Relaxed crystal structures

Tl3CrSe3 (P21/m), relaxed in r2SCAN+rVV10:
{"group": "P2_1/m", "cell": {"a": 8.392, "b": 3.893, "c": 11.372, "beta": 88.59}, "sites": [["Tl", "2e", 0.1104, 0.25, 0.153], ["Tl", "2e", 0.141, 0.25, 0.6286], ["Tl", "2e", 0.666, 0.25, 0.6167], ["Cr", "2e", 0.6114, 0.25, 0.1137], ["Se", "2e", 0.1818, 0.25, 0.8936], ["Se", "2e", 0.5885, 0.25, 0.8932], ["Se", "2e", 0.5956, 0.25, 0.3415]]}

Rb3AsSe3 (P213), relaxed in r2SCAN+rVV10:
{"group": "P2_13", "cell": {"a": 10.028}, "sites": [["As", "4a", 0.274, 0.274, 0.274], ["Rb", "4a", 0.063, 0.063, 0.063], ["Rb", "4a", 0.5669, 0.5669, 0.5669], ["Rb", "4a", 0.8234, 0.8234, 0.8234], ["Se", "12b", 0.0462, 0.2569, 0.349]]}

CsSe3S3 (C2/c), relaxed in r2SCAN+rVV10:
{"group": "C2/c", "cell": {"a": 21.126, "b": 6.945, "c": 15.669, "beta": 130.9}, "sites": [["Cs", "8f", 0.1777, 0.9361, 0.3544], ["S", "8f", 0.1966, 0.4321, 0.3485], ["S", "8f", 0.1314, 0.3815, 0.4005], ["S", "8f", 0.0412, 0.5953, 0.3371], ["Se", "8f", 0.1297, 0.0751, 1.0801], ["Se", "8f", 0.0499, 0.2739, 0.1035], ["Se", "8f", 0.0874, 0.7592, 0.0785]]}

CsSe3S3 (P-1), relaxed in r2SCAN+rVV10:
{"group": "P-1", "cell": {"a": 10.6, "b": 6.931, "c": 12.102, "alpha": 102.73, "beta": 89.13, "gamma": 99.44}, "sites": [["Cs", "2i", -0.0435, 0.1239, 0.3537], ["Cs", "2i", 0.4383, 0.7268, 0.136], ["S", "2i", 0.0394, 0.6408, 0.3548], ["S", "2i", 0.4676, 0.2317, 0.1484], ["S", "2i", 0.8549, 0.5854, 0.4034], ["S", "2i", 0.6594, 0.2306, 0.1318], ["S", "2i", 0.7319, 0.6846, 0.3031], ["S", "2i", 0.7458, 0.5225, 0.1383], ["Se", "2i", 0.1778, 0.1489, 0.0835], ["Se", "2i", 0.3131, 1.0013, 0.42], ["Se", "2i", 0.9989, 0.3166, 0.094], ["Se", "2i", 0.5021, 0.2236, 0.3935], ["Se", "2i", 0.0868, 0.8187, 0.0945], ["Se", "2i", 0.3893, 0.7007, 0.425]]}

CsSe3S3 (P-1), relaxed in r2SCAN+rVV10:
{"group": "P-1", "cell": {"a": 10.443, "b": 6.908, "c": 12.091, "alpha": 96.88, "beta": 88.12, "gamma": 97.9}, "sites": [["Cs", "2i", 0.9657, 0.1193, 0.3476], ["Cs", "2i", 0.3945, 0.6828, 0.1554], ["S", "2i", 0.0511, 0.6503, 0.3707], ["S", "2i", 0.4558, 0.1935, 0.1493], ["Se", "2i", 0.8509, 0.5733, 0.424], ["Se", "2i", 0.6649, 0.2054, 0.1306], ["Se", "2i", 0.712, 0.7021, 0.3056], ["Se", "2i", 0.7471, 0.5401, 0.1262], ["Se", "2i", 0.1717, 0.1107, 0.0733], ["S", "2i", 0.3267, 0.0086, 0.4331], ["S", "2i", 1.0031, 0.2809, 0.0711], ["Se", "2i", 0.5019, 0.2133, 0.3895], ["S", "2i", 0.0666, 0.8091, 0.0877], ["S", "2i", 0.3939, 0.7447, 0.4434]]}

CsSe3S3 (P-1), relaxed in r2SCAN+rVV10:
{"group": "P-1", "cell": {"a": 10.394, "b": 7.033, "c": 12.035, "alpha": 94.87, "beta": 87.19, "gamma": 97.53}, "sites": [["Cs", "2i", 0.9485, 0.122, 0.3506], ["Cs", "2i", 0.392, 0.686, 0.1485], ["Se", "2i", 0.0649, 0.6533, 0.3627], ["Se", "2i", 0.45, 0.1953, 0.1403], ["Se", "2i", 0.8493, 0.5825, 0.4265], ["Se", "2i", 0.6738, 0.2063, 0.1379], ["Se", "2i", 0.7139, 0.6974, 0.2981], ["Se", "2i", 0.7592, 0.531, 0.1256], ["S", "2i", 0.1543, 0.0815, 0.0801], ["S", "2i", 0.3329, 0.0159, 0.437], ["S", "2i", 1.0105, 0.2599, 0.0735], ["S", "2i", 0.4977, 0.2077, 0.4014], ["S", "2i", 0.0506, 0.8088, 0.0898], ["S", "2i", 0.4061, 0.7587, 0.447]]}

CsSe3S3 (P1), relaxed in r2SCAN+rVV10:
{"group": "P1", "cell": {"a": 6.204, "b": 5.339, "c": 14.389, "alpha": 90.27, "beta": 94.57, "gamma": 68.61}, "sites": [["Cs", "1a", 0.82, 0.371, 0.207], ["Cs", "1a", 0.2206, 0.3397, 0.841], ["S", "1a", 0.4218, 1.0267, 0.2475], ["S", "1a", 0.3535, 0.7815, 0.0339], ["S", "1a", 0.3764, 0.1045, 0.108], ["S", "1a", 0.8073, 0.118, -0.0521], ["S", "1a", 1.0065, 0.7986, 1.0349], ["S", "1a", 0.8219, 1.0041, 0.8123], ["Se", "1a", 0.4646, 0.7887, 0.6846], ["Se", "1a", 0.7563, 0.379, 0.644], ["Se", "1a", 0.1267, 0.7881, 0.5938], ["Se", "1a", 0.4723, 0.4657, 0.4095], ["Se", "1a", 0.1929, 0.8883, 0.4402], ["Se", "1a", 0.8027, 0.5048, 0.4903]]}

CsSe3S3 (P1), relaxed in r2SCAN+rVV10:
{"group": "P1", "cell": {"a": 6.11, "b": 5.401, "c": 14.514, "alpha": 104.01, "beta": 96.45, "gamma": 69.84}, "sites": [["Cs", "1a", 0.82, 0.371, 0.207], ["Cs", "1a", 0.4269, 0.2927, 0.8008], ["S", "1a", 0.4287, 0.0478, 0.231], ["S", "1a", 0.5853, 0.7013, 0.0114], ["S", "1a", 0.3881, 0.0677, 0.0911], ["S", "1a", 0.9445, 0.868, 0.9004], ["S", "1a", 0.9296, 0.6848, 0.0095], ["S", "1a", 0.8325, 0.6601, 0.7786], ["Se", "1a", 0.4978, 0.7282, 0.5614], ["Se", "1a", 0.894, 0.1557, 0.6028], ["Se", "1a", 0.1713, 0.771, 0.6473], ["Se", "1a", 0.3961, 0.5232, 0.4057], ["Se", "1a", 0.1066, 0.8976, 0.3579], ["Se", "1a", 0.7844, 0.9532, 0.4486]]}

CsSe3S3 (P-1), relaxed in r2SCAN+rVV10:
{"group": "P-1", "cell": {"a": 6.105, "b": 5.409, "c": 28.897, "alpha": 103.71, "beta": 96.64, "gamma": 69.96}, "sites": [["Cs", "2i", 0.2837, 0.4411, 0.1492], ["Cs", "2i", 0.6753, 0.5329, 0.3514], ["S", "2i", 0.2847, 0.2081, 0.3624], ["S", "2i", 0.4403, 0.8652, 0.2526], ["S", "2i", 0.2437, 0.23, 0.2922], ["S", "2i", 0.806, 0.0232, 0.1972], ["S", "2i", 0.7858, 0.8459, 0.2526], ["S", "2i", 0.6933, 0.8131, 0.1365], ["Se", "2i", 0.3585, 0.8784, 0.0285], ["Se", "2i", 0.7538, 0.3055, 0.0498], ["Se", "2i", 0.0311, 0.9166, 0.0709], ["Se", "2i", 0.2529, 0.6797, 0.451], ["Se", "2i", 0.9647, 0.0506, 0.4259], ["Se", "2i", 0.644, 0.1069, 0.4718]]}
